Relaxed crystal structures

Ni7Pt3 (Pmm2), relaxed in r2SCAN:
{"group": "Pmm2", "cell": {"a": 2.631, "b": 3.492, "c": 13.256}, "sites": [["Ni", "1a", 0, 0, 0], ["Ni", "1a", 0, 0, 0.1804], ["Ni", "1a", 0, 0, 0.3628], ["Ni", "1a", 0, 0, 0.5729], ["Ni", "1d", 0.5, 0.5, 0.0915], ["Ni", "1d", 0.5, 0.5, 0.2729], ["Ni", "1d", 0.5, 0.5, 0.9085], ["Pt", "1a", 0, 0, 0.806], ["Pt", "1d", 0.5, 0.5, 0.4666], ["Pt", "1d", 0.5, 0.5, 0.6781]]}
